Relaxed structures from a DFT study of gaseous CoClBr; name: bromochlorocobalt

They can include metastable forms and fragments. An ion may have rearranged or come apart. Learned potentials proposed many of the starting structures.

The neutral form of CoClBr (1 Br, 1 Cl and 1 Co atoms, quartet), relaxed in ωB97X-D3(BJ):
3
pbc="F F F"
Co -0.036 0.008 0.023
Cl -1.77 0.498 1.088
Br 1.807 -0.507 -1.111

The cation of CoClBr (1 Br, 1 Cl and 1 Co atoms, charge +1, quintet), relaxed in ωB97X-D3(BJ):
3
pbc="F F F"
Co -0.045 0.016 0.032
Cl -1.727 0.499 1.071
Br 1.772 -0.514 -1.103

The anion of CoClBr (1 Br, 1 Cl and 1 Co atoms, charge -1, triplet), relaxed in ωB97X-D3(BJ):
3
pbc="F F F"
Co -0.037 0.011 0.023
Cl -1.827 0.537 1.15
Br 1.864 -0.548 -1.174
